Relaxed structures: amorphous SiO2/HfO2 with an oxide layer of 50% Mo and 50% V

Each slab has the added oxide between SiO2 below and HfO2 above. Learned potentials melted, quenched and relaxed it. DFT then relaxed only its middle, for up to 12 steps.

A slab (Hf24Mo4O118Si24V4), relaxed in r2SCAN:
174
Lattice="10.5 0 0 0 10.5 0 0 0 30" pbc="T T F"
O 6.755 5.609 5.101
O 3.919 6.022 5.091
O 9.316 6.219 5.108
O 10.026 8.776 5.107
O 8.464 3.611 5.275
O 1.366 6.71 5.274
O 8.96 0.891 5.49
Si 8.218 5.173 5.674
Si 10.4 7.28 5.675
O 2.693 2.35 5.788
O 5.055 3.831 5.842
Si 5.292 5.45 5.774
O 0.951 0.298 5.955
Si 9.948 10.167 5.958
Si 2.692 6.386 6.125
Si 8.991 2.382 6.194
O 4.995 1.237 6.482
Si 4.161 2.634 6.46
O 0.071 2.704 6.467
Si 1.38 1.749 6.553
O 3.12 7.67 7.019
O 5.401 6.365 7.141
O 5.299 9.043 7.093
O 2.547 5.173 7.218
O 8.339 5.241 7.293
O 10.437 7.407 7.306
O 8.08 2.36 7.548
O 9.418 9.768 7.456
Si 5.199 0.071 7.608
Si 4.609 7.704 7.676
O 3.86 3.095 7.982
O 1.715 1.569 8.117
O 6.625 0.3 8.316
Si 9.597 8.398 8.306
Si 3.162 4.442 8.546
O 3.906 0.121 8.587
O 8.208 7.57 8.575
Si 8.342 5.941 8.734
Si 7.506 1.546 8.825
Si 2.714 0.988 9.231
O 4.373 5.158 9.341
O 4.496 7.709 9.306
O 7.147 5.285 9.587
O 8.762 1.087 9.73
O 1.983 4.338 9.653
O 9.683 5.716 9.657
O 10.334 8.691 9.707
O 6.502 2.345 9.839
O 1.775 0.136 10.214
O 3.36 2.088 10.214
Si 4.382 6.446 10.331
Si 2.13 4.856 11.202
Si 6.871 5.319 11.19
O 2.981 6.273 11.174
Si 8.899 0.842 11.327
Si 9.791 5.818 11.287
O 5.674 6.423 11.317
Si 10.117 8.778 11.322
Si 6.374 2.411 11.465
O 8.827 9.739 11.599
Si 1.261 0.433 11.722
O 10.393 1.333 11.76
Si 3.46 2.247 11.809
O 6.297 3.969 11.832
O 0.614 5.008 11.758
O 8.334 5.43 11.887
O 9.964 7.304 11.876
O 7.674 1.621 12.06
O 2.966 3.772 12.1
O 5.001 1.86 12.151
O 0.851 9.43 12.165
O 2.449 1.187 12.528
O 6.389 6.57 14.054
O 2.287 5.821 14.682
O 5.622 9.619 14.827
O 0.781 0.07 14.892
O 8.595 5.297 14.947
O 6.051 4.187 15.405
Mo 7.178 6.042 15.444
O 2.562 8.428 15.597
O 3.369 0.365 15.886
Mo 4.492 9.276 16.006
V 1.141 9.521 16.005
Mo 2.875 6.475 16.103
O 4.613 7.389 16.13
O 7.763 7.66 16.276
O 9.281 1.569 16.361
O 10.255 8.569 16.404
O 3.894 5.019 16.769
Mo 5.425 4.016 17.02
O 4.33 2.497 17.13
V 2.951 1.359 17.322
V 8.122 1.376 17.406
O 1.712 2.447 17.407
O 6.491 5.601 17.388
O 1.676 6.38 17.39
V 9.079 7.71 17.448
O 6.841 2.714 17.525
O 9.504 6.201 17.51
O 5.149 9.693 17.584
O 1.607 10.229 17.552
O 7.744 10.212 17.633
O 3.153 1.012 19.022
O 7.974 7.843 18.985
O 8.628 1.731 19.061
O 5.404 4.313 19.201
O 0.065 8.127 19.173
O 2.72 4.548 19.282
O 2.662 7.986 19.333
Hf 6.595 9.582 19.273
O 0.239 4.494 19.382
O 7.947 4.5 19.428
O 5.485 7.852 19.392
O 5.862 0.995 19.514
O 0.549 1.018 19.572
Hf 1.491 2.873 19.574
Hf 1.543 6.22 19.553
Hf 6.739 6.152 19.557
Hf 1.493 9.686 19.582
Hf 6.87 2.8 19.756
O 8.236 9.866 20.572
Hf 4.275 0.98 20.84
Hf 9.48 1.054 20.847
Hf 4.068 4.471 20.828
Hf 4.067 7.999 20.838
Hf 9.323 8.058 20.793
Hf 9.369 4.542 20.861
O 2.983 2.664 20.972
O 8.191 6.364 21.027
O 2.983 9.846 20.983
O 2.963 6.234 21.087
O 5.507 6.087 21.227
O 0.237 6.339 21.215
O 5.493 9.677 21.236
O 8.227 2.715 21.261
O 0.257 2.825 21.295
O 5.485 2.796 21.315
O 0.217 9.671 21.295
O 9.599 1 22.949
O 4.348 0.995 22.952
O 4.352 4.496 22.952
O 9.602 4.502 22.951
O 4.354 8.001 22.955
O 9.605 7.994 22.952
O 1.623 0.995 23.145
O 6.873 0.997 23.148
O 1.627 4.496 23.147
O 6.877 4.497 23.146
O 1.632 7.995 23.146
O 6.879 7.994 23.148
Hf 0.509 2.746 23.433
Hf 5.759 2.747 23.436
Hf 0.511 6.247 23.436
Hf 5.763 6.246 23.436
Hf 0.512 9.744 23.432
Hf 5.76 9.745 23.437
Hf 3.094 0.994 24.534
Hf 8.344 0.996 24.534
Hf 3.095 4.493 24.536
Hf 8.346 4.496 24.535
Hf 3.098 7.995 24.537
Hf 8.348 7.995 24.536
O 4.386 2.745 24.904
O 9.636 2.748 24.902
O 4.389 6.243 24.905
O 9.64 6.246 24.908
O 4.389 9.747 24.91
O 9.638 9.748 24.9
O 1.945 2.743 24.962
O 7.196 2.748 24.963
O 1.948 6.246 24.966
O 7.199 6.245 24.965
O 1.947 9.744 24.961
O 7.198 9.744 24.962

A slab (Hf24Mo4O118Si24V4), relaxed in r2SCAN:
174
Lattice="10.5 0 0 0 10.5 0 0 0 30" pbc="T T F"
O 10.09 9.16 5.007
O 9.346 1.275 5.091
O 10.116 6.56 5.076
O 9.196 4.045 5.222
O 2.081 8.043 5.316
Si 0.441 7.893 5.588
O 7.469 5.895 5.757
Si 9.2 10.285 5.782
Si 9.087 5.543 5.867
O 4.703 9.292 5.906
O 7.614 9.796 5.879
Si 9.341 2.633 6.011
O 5.853 1.203 6.073
O 4.55 5.86 6.063
Si 3.198 8.731 6.388
Si 6.062 10.117 6.418
O 5.995 3.833 6.534
Si 6.083 5.442 6.53
O 0.166 2.857 6.913
Si 6.465 2.39 7.016
O 8.076 2.392 6.991
O 2.293 9.936 6.982
O 0.282 7.858 7.229
O 10.027 10.475 7.188
O 1.754 5.787 7.331
Si 3.392 6.002 7.264
O 9.614 5.577 7.444
O 3.493 7.612 7.541
Si 1.002 10.329 7.882
O 6.267 6.156 7.973
Si 0.398 6.431 8.04
O 6.15 9.936 8.034
O 3.85 4.76 8.234
O 1.461 1.271 8.463
O 6.029 2.026 8.533
Si 0.568 2.601 8.455
O 1.513 3.761 9.045
Si 6.366 0.57 9.184
O 0.792 9.47 9.246
O 9.862 2.408 9.471
Si 3.015 4.157 9.481
Si 6.204 6.362 9.562
O 7.907 0.657 9.693
O 0.374 6.472 9.66
O 7.702 6.68 10.11
O 5.222 7.493 10.231
Si 8.583 1.996 10.312
O 3.701 2.922 10.274
O 7.616 3.255 10.263
O 5.749 4.989 10.311
O 2.975 5.447 10.436
O 5.46 0.311 10.46
O 3.007 9.963 10.524
Si 1.459 9.601 10.702
Si 6.67 4.059 11.268
Si 0.456 6.786 11.289
Si 4.251 10.427 11.439
O 1.202 8.207 11.453
O 0.834 0.235 11.703
Si 7.915 6.536 11.729
O 8.928 1.768 11.892
Si 4.109 2.801 11.858
Si 5.154 7.64 11.879
Si 2.938 5.486 12.048
O 9.484 6.802 11.964
O 5.692 3.085 12.091
O 7.599 5.001 12.198
O 3.86 1.256 12.304
O 1.362 5.834 12.27
O 4.681 9.131 12.307
O 8.901 9.394 12.28
O 6.688 7.393 12.416
O 4.056 6.587 12.504
O 3.293 3.996 12.621
Mo 9.745 0.292 12.684
O 6.856 10.399 13.837
O 9.932 0.38 14.371
O 1.376 2.952 14.672
O 8.254 8.629 15.074
V 6.744 9.694 15.245
O 5.316 8.587 15.267
O 1.356 5.247 15.957
O 6.08 0.72 16.113
Mo 1.373 3.471 16.273
O 3.649 6.359 16.25
O 7.912 6.344 16.46
O 10.481 7.367 16.549
O 1.032 1.361 16.585
V 4.575 7.712 16.609
Mo 8.703 7.799 16.671
O 8.513 1.439 16.783
Hf 1.766 6.771 17.205
O 7.361 9.22 17.155
V 10.125 0.886 17.301
O 2.911 3.386 17.266
V 6.838 1.515 17.425
O 10.39 3.557 17.439
O 3.194 8.457 17.513
O 10.102 9.688 17.452
O 6.178 3.027 17.597
O 5.662 7.433 17.794
O 8.628 7.69 18.735
O 3.711 0.174 18.813
O 6.167 0.579 18.801
O 1.717 5.51 18.785
O 10.3 1.356 18.966
O 1.317 7.892 18.97
Hf 6.779 8.988 19.111
O 8.091 2.495 19.186
Hf 3.174 4.026 19.202
O 8.257 4.921 19.282
O 4.863 5.288 19.255
Hf 9.875 3.563 19.399
Mo 2.989 9.201 19.374
Hf 10.113 9.11 19.536
O 8.382 10.091 19.498
O 1.4 10.172 19.572
Hf 6.463 3.755 19.665
O 4.516 2.714 19.825
O 4.787 8.654 19.767
O 1.606 2.993 19.92
Hf 4.983 0.937 20.64
Hf 8.412 6.364 20.635
O 6.759 7.518 20.585
Hf 1.347 6.447 20.665
Hf 4.865 6.642 20.745
Hf 8.259 1.159 20.762
Hf 1.097 1.285 20.797
O 2.953 7.76 20.839
O 10.084 7.597 20.894
O 10.222 5.07 20.968
O 6.558 2.31 21.103
O 9.879 2.413 21.136
O 3.037 5.181 21.118
O 3.139 0.069 21.2
O 6.55 5.123 21.218
O 6.554 10.239 21.195
O 10.077 10.349 21.246
O 1.326 1.007 22.834
O 4.837 1.002 22.838
O 8.337 1.007 22.836
O 1.321 6.255 22.831
O 4.836 6.252 22.833
O 8.325 6.257 22.834
O 1.326 3.731 23.025
O 4.829 3.726 23.023
O 8.326 3.73 23.027
O 1.331 8.982 23.021
O 4.834 8.979 23.026
O 8.332 8.98 23.031
Hf 3.077 4.845 23.312
Hf 6.578 4.849 23.317
Hf 10.075 4.85 23.315
Hf 3.082 10.098 23.318
Hf 6.585 10.097 23.32
Hf 10.082 10.102 23.318
Hf 1.327 2.265 24.416
Hf 4.83 2.264 24.417
Hf 8.329 2.264 24.417
Hf 1.328 7.515 24.411
Hf 4.831 7.511 24.415
Hf 8.331 7.512 24.419
O 3.079 0.973 24.785
O 6.586 0.974 24.789
O 10.082 0.973 24.792
O 3.078 3.414 24.843
O 6.575 3.415 24.846
O 10.077 3.416 24.844
O 3.078 6.222 24.777
O 6.58 6.222 24.791
O 10.076 6.223 24.787
O 3.079 8.662 24.843
O 6.579 8.664 24.848
O 10.085 8.665 24.844

A slab (Hf24Mo4O118Si24V4), relaxed in r2SCAN:
174
Lattice="10.5 0 0 0 10.5 0 0 0 30" pbc="T T F"
O 8.869 8.301 5.085
O 10.175 5.834 5.207
O 0.759 0.532 5.343
O 6.502 7.397 5.333
O 6.655 10.052 5.335
O 0.396 3.266 5.388
O 6.299 2.237 5.472
O 8.28 4 5.487
O 0.887 8.255 5.647
Si 7.415 8.677 5.73
Si 10.03 7.358 5.773
Si 9.808 4.388 5.881
O 5.803 4.938 5.885
Si 6.811 3.659 6.079
Si 0.844 1.93 6.193
Si 6.358 0.833 6.317
Si 0.954 9.727 6.329
Si 6.037 6.415 6.528
O 2.39 1.992 6.756
O 4.859 0.7 7.033
O 2.43 9.941 6.997
O 7.738 0.859 7.215
O 4.779 7.23 7.17
O 9.678 7.114 7.337
O 10.222 1.77 7.393
O 7.6 8.695 7.372
O 10.159 9.803 7.351
Si 3.263 0.778 7.467
O 9.866 4.404 7.496
O 6.827 3.411 7.675
O 7.197 6.24 7.686
Si 9.21 0.554 7.862
Si 8.287 7.394 8.105
O 2.878 5.903 8.237
O 4.265 3.652 8.494
Si 3.914 7.117 8.513
O 1.529 3.76 8.709
Si 5.911 3.432 9.014
Si 10.498 4.237 8.956
Si 2.938 4.463 9.014
O 3.038 8.364 9.025
O 2.99 0.955 9.059
O 8.764 0.353 9.374
O 5.016 6.872 9.722
O 8.533 7.5 9.659
O 6.552 2.098 9.778
O 9.752 3.134 9.873
O 10.381 5.589 9.853
O 6.186 4.642 10.039
O 0.531 8.091 9.96
Si 2.071 8.35 10.335
Si 7.667 1.035 10.376
Si 9.91 7.037 10.393
Si 2.458 0.823 10.594
O 2.921 4.665 10.628
O 1.115 1.687 10.941
Si 5.781 5.98 10.861
O 2.093 9.809 10.977
O 6.708 10.391 11.015
Si 10.136 2.322 11.231
O 2.515 7.179 11.339
O 3.843 1.127 11.425
O 8.782 1.431 11.508
O 7.05 6.579 11.671
Si 3.132 5.765 11.803
O 9.567 7.091 11.977
O 4.718 5.774 12.064
Mo 5.173 10.467 12.094
O 7.332 3.554 12.161
O 4.599 8.889 12.197
O 10.073 3.231 12.593
Si 8.206 6.723 12.795
O 2.396 5.403 13.179
V 8.436 3.633 13.275
O 2.065 1.313 13.502
O 4.287 2.953 13.482
O 8.545 5.337 13.603
O 5.594 0.428 13.659
O 7.858 7.693 14.055
Mo 3.08 2.282 14.454
O 7.718 2.877 14.721
Si 2.328 5.308 14.774
O 2.103 3.73 15.108
O 1.013 6.104 15.289
O 3.596 5.885 15.59
O 3.831 1.168 15.775
V 7.747 7.238 15.817
O 0.058 8.665 16.042
O 6.261 6.346 16.22
O 9.114 6.337 16.436
O 7.327 0.775 16.514
Mo 7.356 2.452 16.495
O 4.646 8.383 16.59
Mo 0.373 7.156 16.68
O 7.779 8.556 16.695
V 4.62 6.791 16.76
O 5.814 3.134 17.148
O 8.805 3.094 17.308
V 3.114 1.094 17.379
O 2.036 7.404 17.413
O 2.176 2.479 17.485
O 2.158 10.272 17.671
O 4.514 6.611 18.523
O 10.384 7.271 18.624
O 4.232 1.299 18.695
O 7.236 1.933 19.069
O 0.191 4.554 19.086
O 7.241 7.179 19.116
Hf 1.793 8.641 19.097
O 0.113 2.018 19.173
O 3.667 4.113 19.201
O 7.18 4.43 19.213
O 0.039 9.706 19.177
O 7.145 9.687 19.184
Hf 5.543 3.136 19.31
O 3.737 9.211 19.346
Hf 1.754 3.244 19.358
Hf 8.92 3.166 19.416
Hf 8.825 8.488 19.44
Hf 5.563 8.352 19.46
O 2.034 6.942 20.28
Hf 3.746 5.683 20.541
Hf 3.746 0.4 20.618
Hf 0.176 0.616 20.627
Hf 7.175 0.621 20.635
O 2.128 1.703 20.615
Hf 7.22 5.819 20.628
Hf 0.218 5.883 20.576
O 5.379 1.738 20.831
O 9.048 7.044 20.849
O 8.908 1.745 20.933
O 5.372 6.978 20.896
O 5.448 4.46 21.039
O 1.889 9.716 21.017
O 1.912 4.519 21.078
O 8.99 4.51 21.058
O 5.491 9.693 21.098
O 8.904 9.724 21.088
O 0.192 0.373 22.729
O 3.696 0.368 22.728
O 7.2 0.372 22.732
O 0.196 5.623 22.741
O 3.698 5.618 22.737
O 7.203 5.621 22.736
O 0.199 3.096 22.936
O 3.695 3.092 22.926
O 7.2 3.095 22.931
O 0.2 8.343 22.928
O 3.701 8.341 22.922
O 7.204 8.343 22.926
Hf 1.948 4.21 23.224
Hf 5.448 4.209 23.217
Hf 8.95 4.212 23.225
Hf 1.95 9.458 23.208
Hf 5.452 9.459 23.212
Hf 8.951 9.462 23.214
Hf 0.197 1.62 24.319
Hf 3.696 1.62 24.314
Hf 7.198 1.623 24.318
Hf 0.2 6.877 24.323
Hf 3.701 6.874 24.318
Hf 7.202 6.875 24.319
O 1.946 0.327 24.679
O 5.447 0.328 24.684
O 8.948 0.33 24.689
O 5.444 2.769 24.741
O 1.95 5.582 24.695
O 5.453 5.579 24.689
O 8.949 5.582 24.698
O 1.953 8.024 24.742
O 5.451 8.021 24.74
O 8.951 8.026 24.746
O 1.95 2.769 24.751
O 8.947 2.771 24.751

A slab (Hf24Mo4O118Si24V4), relaxed in r2SCAN:
174
Lattice="10.5 0 0 0 10.5 0 0 0 30" pbc="T T F"
O 4.819 0.511 5.111
O 2.461 5.691 5.275
O 5.513 8.206 5.263
O 2.208 0.648 5.439
O 7.657 6.452 5.416
O 1.726 8.403 5.378
O 7.354 10.024 5.379
O 10.147 10.12 5.351
O 3.628 3.132 5.465
O 5.112 5.533 5.452
O 10.402 6.494 5.645
Si 5.764 9.775 5.707
Si 3.611 1.467 5.788
Si 3.704 4.766 5.878
Si 6.106 6.777 5.855
Si 1.471 6.856 5.913
Si 1.202 9.896 5.858
Si 8.765 9.824 6.196
Si 8.962 6.721 6.387
O 8.879 8.307 6.792
O 5.441 9.821 7.314
O 8.666 0.412 7.386
O 3.866 1.414 7.388
O 8.414 3.063 7.533
O 3.632 4.993 7.498
O 1.766 6.825 7.522
O 6.324 6.992 7.46
O 1.096 9.805 7.462
O 8.94 5.704 7.667
Si 5.03 0.634 8.205
Si 7.987 1.631 8.182
O 6.371 1.542 8.255
Si 3.048 6.274 8.343
O 0.581 1.521 8.451
Si 8.961 4.293 8.463
O 4.09 7.516 8.541
Si 5.638 7.946 8.562
O 0.04 3.918 8.824
Si 0.861 0 8.883
O 4.65 0.062 9.611
Si 0.679 2.669 9.585
O 10.129 9.7 9.606
O 7.98 4.421 9.741
O 6.456 8.593 9.656
O 8.316 1.479 9.808
O 2.875 5.754 9.865
O 2.17 3.063 9.979
O 2.003 0.109 10.063
O 5.3 4.925 10.096
O 1.572 7.865 10.194
Si 6.802 4.911 10.727
O 10.473 2.061 10.912
O 4.416 2.217 10.935
Si 4.003 5.436 10.979
Mo 0.26 8.556 10.978
Si 4.866 0.685 11.073
Si 9.014 1.432 11.289
Si 2.996 2.853 11.348
O 7.103 6.395 11.276
O 9.766 7.255 11.346
Si 2.229 0.176 11.707
O 6.194 0.633 11.93
O 6.654 3.981 12.039
O 3.333 4.306 11.956
O 4.556 6.619 11.952
O 3.806 10.271 11.974
O 9.09 10.472 12.093
O 2.222 1.727 12.247
O 6.259 8.665 12.288
O 1.146 9.655 12.313
Si 6.085 7.05 12.355
O 8.539 2.377 12.495
Si 7.761 3.614 13.162
Mo 5.786 9.972 13.497
O 8.689 4.846 13.588
O 9.148 8.335 13.692
Si 8.966 9.924 13.661
O 6.574 6.671 13.848
O 7.425 10.143 14.285
O 5.028 1.097 14.355
O 4.754 8.97 14.357
O 6.972 3.034 14.484
Hf 8.424 6.682 14.541
O 1.644 8.431 14.58
O 9.911 0.218 14.711
V 5.593 2.378 15.312
O 10.435 5.92 15.261
O 4.29 3.55 15.381
O 10.116 2.871 15.608
O 3.337 6.285 15.769
Mo 2.327 7.873 16.008
O 8.052 5.037 16.123
V 9.998 1.177 16.214
Mo 9.729 4.588 16.163
O 8.325 7.651 16.367
V 3.676 4.748 16.55
O 3.546 9.019 16.602
O 6.048 1.848 16.811
O 0.842 0.885 17.148
O 8.649 1.082 17.14
O 2.211 4.309 17.15
O 1.104 7.87 17.267
O 6.088 8.195 17.51
O 4.861 4.855 17.735
O 10.21 4.731 17.827
V 7.683 7.865 17.927
Hf 4.411 8.986 18.495
Hf 6.956 1.129 18.72
O 7.801 9.622 18.709
O 7.411 6.234 18.825
O 2.667 2.672 18.948
O 7.865 3.107 18.854
O 9.369 7.731 18.942
O 2.483 9.568 18.937
O 5.317 0.077 18.999
Hf 1.23 4.218 19.206
O 1.872 6.186 19.195
Hf 1.568 0.876 19.258
Hf 6.319 4.471 19.291
Hf 0.995 8.145 19.5
O 0.146 2.4 19.596
O 5.588 2.517 19.636
O 4.611 7.394 19.578
O 0.111 10.085 19.765
O 10.093 4.758 20.414
Hf 8.981 2.995 20.526
O 4.794 4.708 20.548
Hf 8.823 6.417 20.542
Hf 8.849 9.463 20.521
O 8.012 1.018 20.617
Hf 3.809 2.791 20.596
Hf 3.391 6.283 20.587
O 2.493 1.182 20.999
O 2.336 4.342 20.969
O 7.567 4.578 20.988
O 2.286 7.907 21.052
O 10.194 7.873 21.105
O 7.554 7.975 21.062
O 3.537 2.757 22.665
O 8.79 2.758 22.683
O 3.533 6.256 22.664
O 8.785 6.261 22.682
O 3.539 9.77 22.666
O 8.794 9.767 22.683
O 1.008 2.757 22.869
O 6.264 2.76 22.875
O 1.005 6.256 22.866
O 6.259 6.261 22.869
O 1.011 9.759 22.871
O 6.265 9.762 22.874
Hf 2.121 4.508 23.149
Hf 2.12 8.008 23.147
Hf 2.125 1.01 23.151
Hf 7.379 1.011 23.168
Hf 7.375 4.51 23.165
Hf 7.375 8.011 23.166
Hf 4.784 2.759 24.256
Hf 10.042 2.755 24.266
Hf 4.783 6.259 24.253
Hf 10.039 6.256 24.265
Hf 4.787 9.762 24.254
Hf 10.044 9.758 24.266
O 3.494 1.014 24.627
O 8.748 1.01 24.644
O 3.49 4.511 24.622
O 8.744 4.509 24.639
O 3.491 8.011 24.616
O 8.745 8.01 24.639
O 0.691 1.007 24.686
O 5.934 1.01 24.688
O 0.687 4.506 24.683
O 5.93 4.512 24.683
O 0.687 8.004 24.681
O 5.93 8.01 24.684

A slab (Hf24Mo4O118Si24V4), relaxed in r2SCAN:
174
Lattice="10.5 0 0 0 10.5 0 0 0 30" pbc="T T F"
O 3.032 5.545 5.028
O 3.666 2.724 5.104
O 1.016 7.548 5.062
O 8.821 7.913 5.329
O 10.329 9.98 5.253
O 4.324 0.111 5.489
O 6.169 8.656 5.453
O 1.853 0.997 5.636
O 9.912 2.078 5.749
O 6.963 6.157 5.692
Si 2.386 6.914 5.71
O 3.54 8.05 5.69
Si 10.304 8.427 5.731
Si 3.625 4.202 5.794
Si 3.38 1.358 5.956
Si 7.364 7.682 5.996
Si 4.714 9.126 6.034
Si 0.332 0.782 6.071
O 7.902 3.769 6.181
O 5.187 4.408 6.161
O 10.488 4.592 6.473
Si 6.7 4.818 6.538
Si 9.413 3.357 6.616
O 2.556 3.998 7.017
O 1.871 6.428 7.193
Si 1.29 4.928 7.429
O 10.494 8.426 7.361
O 3.558 1.579 7.563
O 7.48 7.823 7.596
O 4.841 9.188 7.635
O 0.295 0.471 7.675
O 6.757 5.049 8.15
O 9.469 2.91 8.177
Si 10.331 9.633 8.45
O 4.723 6.535 8.664
O 4.723 3.605 8.777
O 0.771 4.693 8.934
Si 4.974 8.152 8.915
Si 3.973 2.149 9.039
O 8.776 9.656 8.953
Si 5.424 5.076 9.068
Si 7.869 8.309 9.073
Si 10.012 3.785 9.442
O 6.387 8.448 9.694
O 0.815 9.462 9.702
O 4.715 0.872 9.788
O 8.744 7.255 9.901
O 3.878 8.764 9.916
O 2.879 2.441 10.227
O 8.949 4.693 10.28
O 0.045 2.654 10.417
O 5.802 5.187 10.632
O 7.559 1.908 10.716
Si 4.152 10.137 10.728
Si 9.11 6.153 11.026
Si 1.14 9.878 11.225
O 2.668 10.431 11.342
O 0.154 6.264 11.459
O 0.116 0.51 11.774
O 5.293 9.845 11.829
Si 0.194 2.099 11.89
Si 3.067 2.649 11.853
O 3.823 4.07 11.936
O 2.947 6.956 11.948
Si 5.273 4.74 12.089
O 0.848 8.658 12.194
Mo 7.598 2.246 12.34
O 8.137 6.347 12.311
O 1.582 2.598 12.499
O 6.407 3.579 12.606
O 9.356 2.607 12.746
Mo 1.452 6.957 12.698
O 3.977 1.716 12.849
O 7.095 0.731 13.159
O 5.24 5.827 13.215
Si 6.144 9.828 13.185
O 1.462 5.08 13.328
O 7.185 8.625 13.301
Si 8.038 7.253 13.69
O 9.541 7.517 14.212
O 1.686 7.491 14.412
O 5.124 10.105 14.404
V 4.009 1.031 14.544
O 7.261 6.525 14.877
O 10.331 0.901 14.996
V 1.852 4.735 14.965
O 2.512 0.584 15.055
Hf 5.393 5.964 15.195
O 1.855 3.019 15.35
O 3.342 5.349 15.402
O 4.633 2.106 15.615
O 0.598 5.358 15.863
Hf 0.155 7.382 15.883
O 7.798 2.715 16.004
O 4.749 7.722 15.992
Mo 0.814 1.669 16.122
O 5.713 4.502 16.346
O 9.963 8.998 16.774
O 10.133 2.695 16.962
O 1.971 7.587 17.053
Mo 3.595 8.256 17.245
O 3.482 9.98 17.293
V 8.276 2.526 17.506
O 1.085 0.607 17.604
Hf 4.966 3.188 17.619
O 9.73 6.49 17.576
O 3.354 2.166 18.14
O 8.735 0.884 18.245
O 6.464 1.955 18.151
Hf 10.021 9.812 18.462
O 8.281 3.9 18.611
O 4.33 7.888 18.809
O 0.596 4.37 19.017
O 4.776 4.597 19.013
Hf 2.789 0.587 19.13
V 10.104 5.814 19.051
O 8.209 9.171 19.348
O 1.324 9.429 19.359
O 4.879 0.002 19.559
Hf 6.965 0.463 19.558
O 0.746 6.835 19.737
O 8.692 6.131 20.121
O 1.643 1.739 20.26
O 7.61 1.925 20.612
Hf 8.067 3.821 20.645
Hf 1.316 3.555 20.719
Hf 4.675 5.594 20.699
O 6.081 7.201 20.748
Hf 4.734 8.797 20.756
O 3.312 7.218 20.987
Hf 8.062 7.952 20.981
Hf 1.475 8.237 20.992
O 2.993 4.464 21.279
O 6.38 4.557 21.322
O 9.966 8.723 21.329
O 6.624 9.625 21.277
O 2.95 9.73 21.265
O 9.949 4.028 21.356
O 1.223 0.723 22.956
O 4.73 0.725 22.951
O 8.233 0.719 22.96
O 1.219 5.97 22.956
O 4.728 5.97 22.952
O 8.225 5.969 22.956
O 1.223 3.446 23.145
O 4.726 3.448 23.145
O 8.224 3.442 23.145
O 1.227 8.698 23.148
O 4.731 8.7 23.136
O 8.233 8.695 23.148
Hf 2.974 4.566 23.438
Hf 6.477 4.566 23.439
Hf 9.973 4.565 23.438
Hf 2.98 9.817 23.434
Hf 6.484 9.818 23.434
Hf 9.98 9.818 23.445
Hf 1.226 1.981 24.537
Hf 4.727 1.983 24.535
Hf 8.226 1.981 24.541
Hf 1.224 7.232 24.537
Hf 4.727 7.235 24.529
Hf 8.226 7.23 24.538
O 2.982 0.693 24.902
O 6.478 0.694 24.904
O 9.981 0.692 24.917
O 2.975 5.945 24.902
O 6.477 5.944 24.908
O 9.974 5.941 24.908
O 2.975 3.134 24.965
O 6.475 3.135 24.969
O 9.974 3.133 24.965
O 2.981 8.384 24.959
O 6.475 8.385 24.96
O 9.977 8.383 24.973
